Relaxed surfaces of GaLiRb2As2 (Ibam)

Miller indices refer to the conventional cell with roughly a = 6.2 Å, b = 15.2 Å, c = 6.3 Å. A slab's termination, or an adsorbate's site, needn't be the most stable one. Unless it was free, the lattice is the bulk crystal's, which may come from another functional.

A (010) slab (8 As, 4 Ga, 4 Li and 8 Rb atoms), relaxed in r2SCAN+rVV10:
24
Lattice="6.2599 0 0 0 6.2836 0 0 0 28.7904" pbc="T T F"
Rb 4.77 0 7.666
Rb 1.49 3.142 7.666
As 1.705 0 9.06
As 4.554 3.142 9.06
Li 0 1.571 10.437
Ga 3.13 1.571 10.436
Li 0 4.713 10.437
Ga 3.13 4.713 10.436
As 4.544 0 11.821
As 1.716 3.142 11.821
Rb 1.451 0 13.182
Rb 4.808 3.142 13.182
Rb 4.581 0 15.609
Rb 1.679 3.142 15.609
As 1.414 0 16.97
As 4.846 3.142 16.97
Ga 0 1.571 18.354
Li 3.13 1.571 18.353
Ga 0 4.713 18.354
Li 3.13 4.713 18.353
As 4.835 0 19.73
As 1.425 3.142 19.73
Rb 1.64 0 21.124
Rb 4.62 3.142 21.124

A (010) slab (12 As, 6 Ga, 6 Li and 12 Rb atoms), relaxed in r2SCAN+rVV10 with the first 12 atoms held:
36
Lattice="6.2599 0 0 0 6.2836 0 0 0 36.3857" pbc="T T F"
Rb 4.574 0 15.545
Rb 1.686 3.142 15.545
As 1.42 0 16.843
As 4.84 3.142 16.843
Ga 0 1.571 18.193
Li 3.13 1.571 18.193
Ga 0 4.713 18.193
Li 3.13 4.713 18.193
As 4.84 0 19.543
As 1.42 3.142 19.543
Rb 1.686 0 20.84
Rb 4.574 3.142 20.84
Rb 4.77 0 7.582
Rb 1.49 3.142 7.582
As 1.706 0 8.975
As 4.554 3.142 8.975
Li 0 1.571 10.351
Ga 3.13 1.571 10.351
Li 0 4.713 10.351
Ga 3.13 4.713 10.351
As 4.544 0 11.736
As 1.716 3.142 11.736
Rb 1.45 0 13.089
Rb 4.809 3.142 13.089
Rb 4.809 0 23.297
Rb 1.45 3.142 23.297
As 1.716 0 24.649
As 4.544 3.142 24.649
Li 0 1.571 26.035
Ga 3.13 1.571 26.035
Li 0 4.713 26.035
Ga 3.13 4.713 26.035
As 4.554 0 27.41
As 1.706 3.142 27.41
Rb 1.49 0 28.804
Rb 4.77 3.142 28.804
